Relaxed point defects in MgHf2O5 (Cmcm)

Each is one defect in a periodic cell, named by the atoms that it adds and removes. Nearby atoms may have rearranged, and its site needn't be the most stable one. Unless it was free, the lattice is the bulk crystal's, which may come from another functional.

One Hf vacancy (Hf19Mg10O50, charge -4), loosely relaxed in r2SCAN:
79
Lattice="0 -10.2975 0 0 0 10.4069 -9.8813 -5.1487 0" pbc="T T T"
O -5.902 -12.288 0.669
Hf -7.899 -11.742 0.72
Hf -3.935 -11.72 0.714
O -7.911 -7.13 0.661
O -3.979 -7.14 0.67
O 0.001 -7.12 0.73
Hf -5.943 -6.57 0.714
Hf -1.979 -6.594 0.722
O -1.968 -1.98 0.661
Hf -9.879 -6.533 0.767
O -9.875 -14.918 1.145
O -7.918 -9.812 1.188
O -4.003 -9.806 1.191
O -5.879 -4.657 1.191
O -1.962 -4.664 1.189
O 0.001 -2.447 2.546
Mg -9.879 -13.503 2.623
O -7.809 -12.664 2.573
Mg -7.971 -8.407 2.649
Mg -3.98 -8.373 2.62
O -5.961 -7.486 2.582
O -2.071 -7.517 2.574
Mg -1.909 -3.259 2.648
Mg -5.902 -3.223 2.619
O -3.92 -2.337 2.582
O -0.005 -9.849 3.777
O -7.771 -9.817 4.041
O -3.972 -9.792 4.022
O -2.111 -4.67 4.041
O -5.912 -4.641 4.021
O 0.001 -6.866 4.151
O -5.875 -12.289 4.44
O -4.006 -7.139 4.439
Hf -7.949 -11.781 4.541
Hf -3.925 -11.702 4.511
O -7.911 -7.15 4.477
Hf -1.93 -6.633 4.541
Hf -5.955 -6.55 4.511
O -1.968 -2.002 4.477
Hf 0 -1.205 4.616
O -7.788 -13.301 5.922
Hf -7.92 -8.88 5.869
Hf -3.922 -8.837 5.895
O -5.929 -8.247 5.925
O -2.095 -8.153 5.92
Hf -5.961 -3.688 5.895
Hf -1.964 -3.734 5.867
O -0.001 -3.357 5.906
O -3.953 -3.099 5.924
O -7.919 -10.76 6.391
O -3.935 -10.776 6.38
O -9.879 -5.853 6.421
O -5.946 -5.627 6.381
O -1.961 -5.613 6.391
Mg -8.046 -12.23 7.714
Mg -1.842 -7.083 7.714
O -5.864 -13.131 7.848
Mg -3.924 -12.213 7.779
O -7.884 -7.992 7.832
O -4.013 -7.98 7.849
Mg -5.957 -7.064 7.779
O -1.999 -2.845 7.831
Mg -0.001 -1.938 7.838
O -0.002 -7.677 8.102
O -7.838 -10.829 9.236
O -3.936 -10.814 9.227
O -5.945 -5.665 9.227
O -2.044 -5.682 9.237
O -0.003 -0.543 9.255
Hf -0.002 -8.893 9.639
Hf -7.911 -8.917 9.705
Hf -3.961 -8.889 9.698
Hf -1.974 -3.769 9.705
Hf -5.922 -3.74 9.697
O -0.001 -3.212 9.72
O -7.878 -13.513 9.803
O -2.005 -8.367 9.807
O -5.946 -8.329 9.762
O -3.936 -3.181 9.764

One Hf vacancy (Hf19Mg10O50, charge -3, atomic moments summing to 0.8 μB), loosely relaxed in r2SCAN:
79
Lattice="0 -10.2975 0 0 0 10.4069 -9.8813 -5.1487 0" pbc="T T T"
O -5.899 -12.286 0.673
Hf -7.889 -11.746 0.725
Hf -3.934 -11.718 0.712
O -7.914 -7.145 0.673
O -3.981 -7.138 0.675
Hf -9.88 -6.554 0.734
Hf -5.944 -6.568 0.712
Hf -1.989 -6.598 0.725
O -1.966 -1.997 0.672
O 0.001 -7.141 0.751
O -7.919 -9.815 1.183
O -4.004 -9.807 1.192
O 0.001 -9.811 1.217
O -5.877 -4.658 1.192
O -1.962 -4.667 1.183
Mg -9.88 -13.449 2.619
O -7.818 -12.664 2.584
Mg -7.928 -8.416 2.629
Mg -3.978 -8.374 2.617
O -5.954 -7.488 2.586
O -2.062 -7.516 2.584
Mg -1.952 -3.269 2.628
Mg -5.903 -3.224 2.617
O 0 -2.43 2.565
O -3.927 -2.339 2.586
O 0 -9.851 3.792
O -7.792 -9.808 4.045
O -3.971 -9.783 4.024
O -2.09 -4.66 4.045
O -5.912 -4.633 4.024
O -9.88 -12.044 4.164
O -5.882 -12.278 4.454
Hf -7.95 -11.775 4.549
Hf -3.94 -11.69 4.506
O -7.91 -7.142 4.455
O -3.998 -7.129 4.453
Hf -1.929 -6.627 4.548
Hf -5.94 -6.54 4.506
O -1.97 -1.993 4.453
Hf 0.001 -1.307 4.475
O -7.798 -13.303 5.924
Hf -7.909 -8.875 5.87
Hf -3.918 -8.837 5.903
O -5.936 -8.253 5.919
O -2.085 -8.154 5.923
Hf -5.965 -3.687 5.904
Hf -1.974 -3.726 5.869
O -0.001 -3.22 5.888
O -3.946 -3.103 5.918
O -0.001 -0.753 6.337
O -3.922 -10.777 6.379
O -7.969 -10.748 6.398
O -5.96 -5.628 6.38
O -1.912 -5.599 6.397
Mg -8.05 -12.232 7.718
Mg -1.835 -7.084 7.717
O -5.869 -13.128 7.848
Mg -3.93 -12.207 7.783
O -7.901 -7.976 7.826
O -4.01 -7.978 7.848
Mg -5.952 -7.058 7.784
O -1.982 -2.827 7.826
Mg -0.001 -1.953 7.874
O -0.002 -7.725 8.108
O -7.851 -10.838 9.235
O -3.931 -10.814 9.229
O -5.951 -5.665 9.229
O -2.031 -5.69 9.235
O 0 -0.518 9.247
Hf -7.904 -8.925 9.701
Hf -3.962 -8.892 9.699
Hf -0.002 -8.869 9.684
Hf -1.98 -3.778 9.7
Hf -5.922 -3.743 9.699
O -0.001 -3.2 9.713
O -7.877 -13.517 9.828
O -2.006 -8.37 9.829
O -5.948 -8.332 9.756
O -3.934 -3.184 9.758

One interstitial O atom (Hf20Mg10O51, charge -2), loosely relaxed in r2SCAN:
81
Lattice="0 -10.2975 0 0 0 10.4069 -9.8813 -5.1487 0" pbc="T T T"
O -9.864 -12.272 0.616
O -5.895 -12.307 0.688
Hf -7.892 -11.752 0.711
Hf -3.899 -11.71 0.701
O -7.858 -7.214 0.694
O -3.931 -7.156 0.658
Hf -5.92 -6.587 0.712
Hf -1.952 -6.566 0.682
O -1.936 -1.983 0.718
O -0.624 -9.685 0.994
Hf -9.796 -6.44 0.951
O -7.861 -9.846 1.185
O -3.944 -9.795 1.167
O -5.858 -4.663 1.171
O -2.031 -4.664 1.16
Mg -9.871 -13.894 2.598
O -7.89 -12.695 2.598
Mg -7.93 -8.429 2.597
Mg -3.906 -8.394 2.599
O -5.86 -7.501 2.599
O -1.987 -7.418 2.598
O -8.925 -5.562 2.599
Mg -5.899 -3.263 2.598
Mg -1.974 -3.302 2.599
O -0.07 -2.671 2.599
O -3.945 -2.344 2.599
O -7.861 -9.844 4.011
O -3.945 -9.795 4.03
O -5.858 -4.662 4.025
O -2.03 -4.664 4.038
O -0.626 -9.685 4.202
Hf -9.798 -6.438 4.246
O -5.895 -12.306 4.509
Hf -7.893 -11.752 4.486
Hf -3.899 -11.71 4.496
O -7.859 -7.212 4.505
O -3.931 -7.156 4.539
Hf -5.919 -6.586 4.484
Hf -1.952 -6.567 4.515
O -1.936 -1.984 4.48
O -9.864 -12.271 4.58
O -7.89 -13.512 5.838
Hf -7.906 -8.902 5.882
Hf -3.944 -8.875 5.921
Hf -0.023 -8.894 5.938
O -9.843 -8.334 5.875
O -5.919 -8.322 5.873
Hf -5.902 -3.748 5.896
Hf -1.91 -3.692 5.892
O -3.925 -3.137 5.919
O -2.005 -8.228 6.05
O -9.65 -5.667 6.305
O -7.866 -10.833 6.366
O -3.916 -10.798 6.384
O -5.913 -5.663 6.374
O -1.939 -5.6 6.39
O -9.837 -13.077 7.801
O -5.939 -13.126 7.801
Mg -7.889 -12.211 7.802
Mg -3.911 -12.215 7.802
O -7.862 -8 7.802
O -4.043 -7.953 7.802
Mg -5.945 -7.071 7.801
Mg -9.765 -7.014 7.802
Mg -1.968 -7.013 7.802
O -1.929 -2.761 7.802
O -7.865 -10.833 9.238
O -3.917 -10.798 9.22
O -5.912 -5.663 9.229
O -1.939 -5.601 9.214
O -9.65 -5.668 9.299
O -2.004 -8.228 9.553
Hf -7.906 -8.901 9.722
Hf -3.944 -8.875 9.682
Hf -0.023 -8.894 9.664
O -9.843 -8.336 9.729
O -5.918 -8.323 9.731
Hf -5.902 -3.748 9.707
Hf -1.91 -3.692 9.713
O -3.925 -3.137 9.685
O -7.89 -13.512 9.765

One interstitial O atom (Hf20Mg10O51, charge -1, atomic moments summing to 0.9 μB), loosely relaxed in r2SCAN:
81
Lattice="0 -10.2975 0 0 0 10.4069 -9.8813 -5.1487 0" pbc="T T T"
O -9.88 -12.263 0.678
O -5.904 -12.308 0.689
Hf -7.888 -11.74 0.707
Hf -3.916 -11.71 0.703
O -7.861 -7.213 0.667
O -3.944 -7.153 0.657
Hf -5.92 -6.577 0.702
Hf -1.978 -6.549 0.673
O -1.944 -1.974 0.716
Hf -9.816 -6.511 0.869
O -0.34 -9.703 1.133
O -7.83 -9.837 1.174
O -3.937 -9.794 1.167
O -5.877 -4.66 1.168
O -2.054 -4.651 1.157
O -7.905 -12.676 2.599
Mg -7.891 -8.451 2.598
Mg -3.93 -8.394 2.598
Mg -0.094 -8.377 2.599
O -5.88 -7.498 2.599
O -2.004 -7.425 2.598
O -8.778 -5.79 2.596
Mg -5.905 -3.261 2.598
Mg -1.991 -3.292 2.598
O -0.046 -2.679 2.599
O -3.947 -2.341 2.599
O -7.829 -9.837 4.023
O -3.937 -9.793 4.03
O -5.877 -4.659 4.028
O -2.053 -4.65 4.039
O -0.346 -9.702 4.066
Hf -9.818 -6.509 4.327
O -9.88 -12.264 4.517
O -5.904 -12.307 4.509
Hf -7.888 -11.739 4.49
Hf -3.916 -11.71 4.494
O -7.861 -7.211 4.528
O -3.943 -7.152 4.54
Hf -5.92 -6.576 4.495
Hf -1.978 -6.548 4.523
O -1.944 -1.973 4.481
O -7.898 -13.496 5.85
O -9.855 -8.323 5.836
Hf -7.906 -8.904 5.897
Hf -3.946 -8.88 5.92
Hf -0.009 -8.896 5.91
O -5.918 -8.319 5.911
Hf -5.906 -3.744 5.903
Hf -1.929 -3.703 5.896
O -3.93 -3.136 5.922
O -1.982 -8.266 5.97
O -9.738 -5.667 6.311
O -7.907 -10.832 6.372
O -3.931 -10.799 6.382
O -5.92 -5.657 6.379
O -1.931 -5.617 6.391
O -9.852 -13.112 7.802
O -5.945 -13.119 7.802
Mg -7.906 -12.217 7.801
Mg -3.929 -12.213 7.802
O -7.904 -7.988 7.802
O -3.974 -7.946 7.802
Mg -5.932 -7.072 7.802
Mg -9.808 -7.014 7.802
Mg -1.96 -7.043 7.801
O -1.918 -2.776 7.802
O -7.904 -10.834 9.232
O -3.931 -10.8 9.222
O -5.919 -5.658 9.225
O -1.931 -5.618 9.212
O -9.741 -5.668 9.293
O -1.982 -8.268 9.636
Hf -7.905 -8.904 9.706
Hf -3.946 -8.881 9.684
Hf -0.008 -8.896 9.694
O -5.918 -8.32 9.693
Hf -5.906 -3.744 9.701
Hf -1.929 -3.704 9.707
O -3.93 -3.137 9.682
O -7.897 -13.497 9.755
O -9.855 -8.324 9.767

One interstitial O atom (Hf20Mg10O51, charge -3, atomic moments summing to 0.6 μB), loosely relaxed in r2SCAN:
81
Lattice="0 -10.2975 0 0 0 10.4069 -9.8813 -5.1487 0" pbc="T T T"
O -9.875 -12.251 0.561
O -5.91 -12.325 0.702
Hf -7.923 -11.775 0.692
Hf -3.912 -11.714 0.702
O -7.846 -7.245 0.738
O -3.937 -7.158 0.671
Hf -5.918 -6.594 0.718
Hf -1.942 -6.571 0.671
O -1.939 -1.968 0.717
O -0.62 -9.674 0.934
Hf -9.786 -6.425 0.945
O -7.878 -9.87 1.191
O -3.942 -9.797 1.169
O -5.871 -4.667 1.174
O -2.027 -4.658 1.159
Mg -9.88 -13.928 2.602
O -7.931 -12.716 2.598
Mg -7.945 -8.448 2.598
Mg -3.892 -8.387 2.599
O -5.846 -7.511 2.598
O -1.982 -7.416 2.598
O -8.942 -5.533 2.601
Mg -5.923 -3.263 2.598
Mg -1.963 -3.298 2.598
O -0.064 -2.667 2.599
O -3.95 -2.345 2.598
O -7.881 -9.871 4.006
O -3.945 -9.798 4.028
O -5.878 -4.667 4.023
O -2.034 -4.658 4.038
O -0.627 -9.678 4.266
Hf -9.786 -6.426 4.253
O -5.91 -12.325 4.495
Hf -7.923 -11.775 4.505
Hf -3.912 -11.715 4.494
O -7.845 -7.247 4.458
O -3.936 -7.158 4.523
Hf -5.918 -6.594 4.479
Hf -1.942 -6.571 4.525
O -1.939 -1.969 4.479
O -9.875 -12.257 4.629
O -7.9 -13.518 5.886
Hf -7.901 -8.904 5.867
Hf -3.94 -8.871 5.923
O -9.843 -8.362 5.865
O -5.917 -8.316 5.867
Hf -5.92 -3.749 5.899
Hf -1.917 -3.685 5.886
O -3.933 -3.131 5.91
O -2.031 -8.182 6.04
Hf -0.067 -8.956 6.089
O -9.48 -5.738 6.248
O -7.806 -10.822 6.36
O -3.946 -10.798 6.379
O -5.914 -5.666 6.372
O -1.974 -5.579 6.392
O -5.912 -13.124 7.802
O -9.789 -12.842 7.802
Mg -7.869 -12.18 7.801
Mg -3.913 -12.208 7.802
O -7.857 -8.023 7.802
O -4.062 -7.957 7.802
Mg -5.954 -7.073 7.802
Mg -9.741 -6.987 7.801
Mg -1.944 -6.988 7.802
O -1.925 -2.744 7.801
O -7.806 -10.823 9.243
O -3.949 -10.798 9.224
O -5.921 -5.665 9.231
O -1.986 -5.579 9.211
O -9.489 -5.74 9.355
Hf -0.066 -8.955 9.515
O -2.03 -8.185 9.564
O -7.901 -13.52 9.721
Hf -7.902 -8.905 9.736
Hf -3.941 -8.87 9.68
O -9.843 -8.365 9.739
O -5.917 -8.316 9.737
Hf -5.92 -3.749 9.705
Hf -1.917 -3.685 9.717
O -3.932 -3.131 9.695

One interstitial Hf atom (Hf21Mg10O50, charge +4), loosely relaxed in r2SCAN:
81
Lattice="0 -10.2975 0 0 0 10.4069 -9.8813 -5.1487 0" pbc="T T T"
O -7.907 -7.055 0.451
Hf -5.894 -6.627 0.56
Hf -0.04 -1.482 0.564
O -9.873 -12.331 0.697
O -5.944 -12.332 0.697
Hf -3.944 -11.767 0.712
Hf -7.908 -11.686 0.666
Hf -1.991 -6.619 0.713
O -3.979 -7.226 0.848
O -1.957 -2.074 0.85
O -7.904 -9.768 1.138
O -9.399 -14.989 1.234
O -3.937 -9.861 1.177
O -6.419 -4.692 1.233
O -2.009 -4.713 1.177
Mg -9.863 -13.389 2.598
Mg -5.956 -13.387 2.597
O -7.908 -12.677 2.599
Mg -7.905 -8.497 2.597
Mg -3.686 -8.534 2.599
O -1.893 -7.585 2.599
O -9.361 -7.019 2.598
O -6.452 -7.017 2.598
Hf -7.907 -5.357 2.6
Mg -2.256 -3.386 2.598
O -4.046 -2.436 2.598
O -9.399 -14.988 3.964
O -3.936 -9.861 4.02
O -6.42 -4.692 3.966
O -2.008 -4.713 4.019
O -7.904 -9.768 4.057
O -3.98 -7.227 4.349
O -1.957 -2.075 4.347
O -9.873 -12.331 4.499
O -5.944 -12.333 4.5
Hf -3.945 -11.767 4.485
Hf -7.908 -11.686 4.531
Hf -1.991 -6.619 4.484
Hf -5.895 -6.629 4.636
Hf -0.04 -1.482 4.633
O -7.907 -7.054 4.746
O -1.973 -8.365 5.802
O -3.963 -3.213 5.807
Hf -9.863 -13.99 5.926
Hf -3.927 -8.975 5.908
O -5.9 -8.316 5.918
Hf -2.011 -3.828 5.907
Hf -5.955 -3.691 5.929
O -0.039 -3.172 5.906
O -7.91 -13.397 5.986
Hf -7.91 -8.875 5.967
O -3.922 -10.875 6.361
O -7.912 -10.791 6.39
O -2.012 -5.728 6.361
O -5.751 -5.612 6.359
O -0.183 -0.466 6.358
O -5.883 -13.14 7.802
Mg -7.916 -12.186 7.802
Mg -3.915 -12.237 7.803
O -3.902 -8.037 7.802
O -0.055 -7.993 7.802
O -7.917 -7.907 7.801
Mg -5.822 -7.051 7.801
Mg -2.018 -7.088 7.802
O -2.028 -2.888 7.801
Mg -0.113 -1.9 7.802
O -3.922 -10.874 9.243
O -7.912 -10.791 9.213
O -2.012 -5.727 9.243
O -5.752 -5.612 9.243
O -0.181 -0.466 9.245
O -7.91 -13.398 9.618
Hf -7.911 -8.874 9.635
Hf -9.864 -13.991 9.678
Hf -3.928 -8.973 9.696
O -5.9 -8.315 9.684
Hf -2.011 -3.827 9.697
Hf -5.955 -3.692 9.676
O -0.038 -3.172 9.696
O -1.974 -8.364 9.802
O -3.963 -3.212 9.797

One interstitial Hf atom (Hf21Mg10O50, charge +3, atomic moments summing to 0.8 μB), loosely relaxed in r2SCAN:
81
Lattice="0 -10.2975 0 0 0 10.4069 -9.8813 -5.1487 0" pbc="T T T"
O -7.908 -7.142 0.356
Hf -9.867 -6.617 0.592
Hf -5.948 -6.615 0.592
O -5.93 -12.316 0.71
Hf -3.923 -11.755 0.705
Hf -7.908 -11.713 0.666
O -0.006 -7.165 0.71
Hf -2.012 -6.606 0.705
O -4 -7.216 0.834
O -1.936 -2.066 0.832
O -7.909 -9.8 1.147
O -9.48 -14.957 1.223
O -3.919 -9.851 1.179
O -6.34 -4.66 1.222
O -2.019 -4.701 1.178
O -7.909 -12.799 2.599
Mg -7.909 -8.493 2.597
Mg -3.719 -8.508 2.598
Mg -0.036 -8.223 2.599
O -1.926 -7.56 2.598
O -9.367 -7.05 2.599
O -6.453 -7.047 2.599
Hf -7.91 -5.174 2.598
Mg -2.216 -3.359 2.598
Mg -5.901 -3.076 2.599
O -4.01 -2.413 2.598
O -9.48 -14.958 3.976
O -3.918 -9.85 4.018
O -7.907 -9.799 4.048
O -6.337 -4.66 3.976
O -2.016 -4.701 4.017
O -3.999 -7.216 4.364
O -1.937 -2.066 4.365
O -5.931 -12.315 4.487
Hf -3.924 -11.755 4.491
Hf -7.908 -11.712 4.531
O -0.005 -7.165 4.487
Hf -2.011 -6.605 4.492
Hf -9.87 -6.616 4.606
Hf -5.946 -6.614 4.606
O -7.908 -7.134 4.84
O -1.979 -8.347 5.812
O -3.959 -3.198 5.812
Hf -9.877 -14.005 5.925
Hf -3.941 -8.954 5.907
O -5.899 -8.337 5.931
Hf -1.998 -3.806 5.907
Hf -5.942 -3.707 5.925
O -0.038 -3.191 5.931
O -7.91 -13.431 5.966
Hf -7.909 -8.902 5.979
O -3.928 -10.86 6.363
O -7.909 -10.84 6.383
O -2.013 -5.711 6.364
O -5.786 -5.621 6.372
O -0.15 -0.473 6.372
O -5.889 -13.137 7.802
Mg -7.909 -12.227 7.801
Mg -3.925 -12.228 7.801
O -3.895 -8.022 7.802
O -0.049 -7.989 7.802
O -7.91 -7.941 7.801
Mg -5.845 -7.06 7.802
Mg -2.014 -7.08 7.802
O -2.042 -2.873 7.801
Mg -0.091 -1.913 7.802
O -3.927 -10.86 9.24
O -7.906 -10.843 9.22
O -2.012 -5.712 9.24
O -5.787 -5.621 9.234
O -0.147 -0.473 9.233
O -7.91 -13.432 9.638
Hf -7.909 -8.904 9.621
Hf -9.877 -14.005 9.679
Hf -3.942 -8.954 9.697
O -5.899 -8.338 9.671
Hf -1.998 -3.806 9.696
Hf -5.943 -3.707 9.679
O -0.038 -3.192 9.671
O -1.979 -8.347 9.792
O -3.959 -3.198 9.791

O in place of one Mg atom (Hf20Mg9O51, charge +2, atomic moments summing to 1.7 μB), loosely relaxed in r2SCAN:
80
Lattice="0 -10.2975 0 0 0 10.4069 -9.8813 -5.1487 0" pbc="T T T"
O -5.922 -12.275 0.65
O 0 -7.117 0.593
Hf -7.903 -11.694 0.698
Hf -3.96 -11.694 0.699
O -7.891 -7.156 0.704
O -3.954 -7.129 0.656
Hf -9.879 -6.759 0.688
Hf -5.916 -6.542 0.701
Hf -1.973 -6.542 0.692
O -1.987 -2.009 0.702
O -7.913 -9.783 1.156
O -3.959 -9.786 1.168
O -5.913 -4.635 1.17
O -1.967 -4.635 1.156
O -0.009 -9.813 1.441
O -9.876 -14.216 2.599
O -7.703 -12.526 2.6
Mg -7.827 -8.42 2.599
Mg -4.022 -8.42 2.598
O -5.91 -7.483 2.6
O -2.17 -7.379 2.6
Mg -5.858 -3.265 2.6
Mg -2.05 -3.271 2.6
O 0.001 -2.372 2.6
O -3.967 -2.335 2.6
O -0.008 -9.813 3.758
O -7.913 -9.783 4.042
O -3.961 -9.785 4.031
O -5.919 -4.634 4.031
O -1.968 -4.634 4.043
Hf -7.902 -11.692 4.501
Hf -3.96 -11.692 4.5
O -7.891 -7.156 4.496
O -3.953 -7.126 4.544
Hf -9.879 -6.758 4.511
Hf -5.916 -6.543 4.498
Hf -1.972 -6.542 4.508
O -1.987 -2.008 4.497
O -9.88 -12.265 4.607
O -5.921 -12.274 4.55
O -9.88 -8.303 5.847
O -7.903 -13.447 5.889
Hf -7.866 -8.892 5.927
Hf -3.957 -8.889 5.913
O -5.926 -8.296 5.92
O -1.976 -8.299 5.892
Hf -5.924 -3.739 5.914
Hf -2.014 -3.742 5.929
O -3.953 -3.147 5.925
Hf 0.001 -8.755 5.953
O -9.879 -5.572 6.2
O -7.858 -10.793 6.39
O -3.932 -10.798 6.379
O -5.935 -5.651 6.378
O -2.021 -5.643 6.392
O -9.878 -13.094 7.803
O -5.932 -13.1 7.804
Mg -7.788 -12.165 7.803
Mg -3.956 -12.191 7.803
O -3.951 -7.953 7.803
O -7.964 -7.919 7.802
Mg -9.879 -6.96 7.804
Mg -5.924 -7.041 7.803
Mg -2.095 -7.017 7.803
O -1.912 -2.772 7.803
O -7.859 -10.793 9.216
O -3.935 -10.8 9.227
O -5.94 -5.651 9.228
O -2.024 -5.644 9.215
O -9.879 -5.573 9.406
O -7.904 -13.449 9.72
Hf -7.866 -8.892 9.678
Hf -3.957 -8.889 9.693
Hf 0 -8.755 9.653
O -5.926 -8.297 9.686
O -1.976 -8.3 9.715
Hf -5.924 -3.739 9.693
Hf -2.015 -3.742 9.677
O -3.953 -3.148 9.682
O -9.88 -8.303 9.759

O in place of one Mg atom (Hf20Mg9O51, charge -2), loosely relaxed in r2SCAN:
80
Lattice="0 -10.2975 0 0 0 10.4069 -9.8813 -5.1487 0" pbc="T T T"
O -9.88 -12.191 0.521
O -5.897 -12.268 0.564
O -3.98 -7.117 0.55
Hf -7.924 -11.722 0.718
Hf -3.948 -11.692 0.671
O -7.896 -7.141 0.678
Hf -9.879 -6.558 0.684
Hf -1.955 -6.569 0.706
Hf -5.925 -6.544 0.669
O -1.981 -1.991 0.675
O -9.859 -14.988 1.093
O -7.924 -9.785 1.148
O -1.961 -4.634 1.138
O -3.983 -9.776 1.157
O -5.889 -4.628 1.156
O -7.637 -12.425 2.585
Mg -7.908 -8.398 2.582
Mg -3.976 -8.37 2.599
O -9.879 -7.575 2.579
O -5.9 -7.467 2.575
O -2.249 -7.265 2.57
Mg -1.968 -3.264 2.583
Mg -5.895 -3.222 2.595
O -3.971 -2.319 2.578
O -0.12 -10.045 3.82
O -0.07 -8.588 3.878
O -7.862 -9.787 4.018
O -3.978 -9.797 4.015
O -1.995 -4.66 4.014
O -5.886 -4.646 4.011
Hf -7.937 -11.72 4.464
Hf -3.956 -11.71 4.501
O -7.883 -7.165 4.483
Hf -5.911 -6.561 4.496
Hf -1.914 -6.595 4.457
O -1.997 -2.047 4.495
Hf -0.007 -1.542 4.511
O -5.891 -12.3 4.585
O -3.974 -7.164 4.577
O -9.866 -11.79 4.963
Hf -9.878 -14.023 5.891
O -7.898 -13.487 5.861
Hf -7.868 -8.931 5.899
Hf -3.949 -8.873 5.903
O -9.878 -8.375 5.865
O -5.929 -8.299 5.908
O -1.982 -8.328 5.916
Hf -2.01 -3.797 5.897
Hf -5.929 -3.727 5.9
O -3.949 -3.158 5.923
O -9.842 -5.683 6.333
O -7.682 -10.801 6.391
O -3.903 -10.8 6.371
O -5.965 -5.652 6.368
O -2.19 -5.667 6.381
O -9.865 -13.111 7.767
O -5.929 -13.112 7.787
Mg -7.905 -12.203 7.795
Mg -3.921 -12.212 7.788
O -7.919 -7.956 7.78
O -3.974 -7.961 7.792
Mg -9.874 -7.069 7.782
Mg -5.954 -7.058 7.788
Mg -1.972 -7.065 7.782
O -1.95 -2.809 7.774
O -7.86 -10.793 9.201
O -3.913 -10.789 9.203
O -5.971 -5.639 9.202
O -2.012 -5.642 9.188
O -0.008 -0.527 9.178
Hf -9.879 -14.054 9.743
O -7.899 -13.463 9.698
Hf -7.907 -8.899 9.68
Hf -3.954 -8.863 9.674
O -9.879 -8.328 9.674
O -5.944 -8.304 9.675
O -1.977 -8.316 9.686
Hf -5.927 -3.714 9.676
Hf -1.972 -3.748 9.672
O -3.937 -3.151 9.659

O in place of one Mg atom (Hf20Mg9O51, charge -4), loosely relaxed in r2SCAN:
80
Lattice="0 -10.2975 0 0 0 10.4069 -9.8813 -5.1487 0" pbc="T T T"
O -3.976 -7.099 0.496
O -0.007 -7.07 0.467
O -5.901 -12.26 0.554
Hf -3.963 -11.693 0.674
O -7.895 -7.177 0.701
Hf -9.877 -6.6 0.706
Hf -5.919 -6.564 0.682
Hf -1.948 -6.599 0.677
O -1.99 -2.023 0.671
Hf -7.949 -11.769 0.76
O -7.854 -9.821 1.145
O -2.035 -4.662 1.113
O -0.011 -9.897 1.156
O -4.004 -9.78 1.157
O -5.838 -4.648 1.167
O -2.234 -7.398 2.497
Mg -1.995 -3.236 2.54
O -7.661 -12.612 2.553
Mg -7.902 -8.436 2.597
O -5.855 -7.473 2.569
Mg -5.885 -3.251 2.645
O -0.02 -2.421 2.588
O -3.975 -2.301 2.57
Mg -3.957 -8.406 2.654
O -9.842 -10.929 3.223
O -7.586 -9.767 4.019
O -3.951 -9.828 4.034
O -5.85 -4.693 4.017
O -2.271 -4.518 3.985
O -0.066 -9.899 4.164
Hf -1.614 -6.402 4.157
Hf -8.245 -11.667 4.276
O -5.948 -12.345 4.537
Hf -4.017 -11.73 4.537
O -7.861 -7.167 4.458
Hf -9.877 -6.623 4.507
Hf -5.843 -6.603 4.525
O -3.898 -7.209 4.568
O -2.007 -1.969 4.552
O -0.073 -7.274 5.094
Hf -7.868 -8.95 5.85
O -9.878 -8.469 5.803
Hf -3.905 -8.874 5.909
Hf -2.012 -3.785 5.866
Hf -5.975 -3.723 5.871
O -7.906 -13.602 5.97
Hf -0.002 -9.064 6.01
O -5.921 -8.289 5.955
O -3.971 -3.147 5.986
O -1.931 -5.7 6.235
O -7.98 -10.845 6.288
O -1.979 -8.641 6.257
O -4.075 -10.811 6.389
O -9.757 -5.881 6.432
O -5.922 -5.658 6.374
Mg -7.959 -12.233 7.707
Mg -1.877 -7.096 7.685
O -5.963 -13.112 7.815
Mg -3.967 -12.231 7.783
O -7.913 -8.028 7.798
O -4.013 -7.921 7.82
Mg -9.855 -7.18 7.85
Mg -5.962 -7.079 7.776
O -1.946 -2.837 7.785
O -9.812 -13.166 7.902
O -1.997 -5.674 9.133
O -7.86 -10.857 9.189
O -3.898 -10.799 9.2
O -9.88 -5.726 9.215
O -6.017 -5.66 9.208
Hf -7.892 -8.966 9.682
Hf -3.951 -8.861 9.653
O -9.879 -8.395 9.694
O -1.981 -8.369 9.731
O -5.951 -8.337 9.701
Hf -1.99 -3.785 9.656
Hf -5.942 -3.732 9.682
O -3.945 -3.168 9.651
Hf -9.878 -14.091 9.783
O -7.894 -13.548 9.83
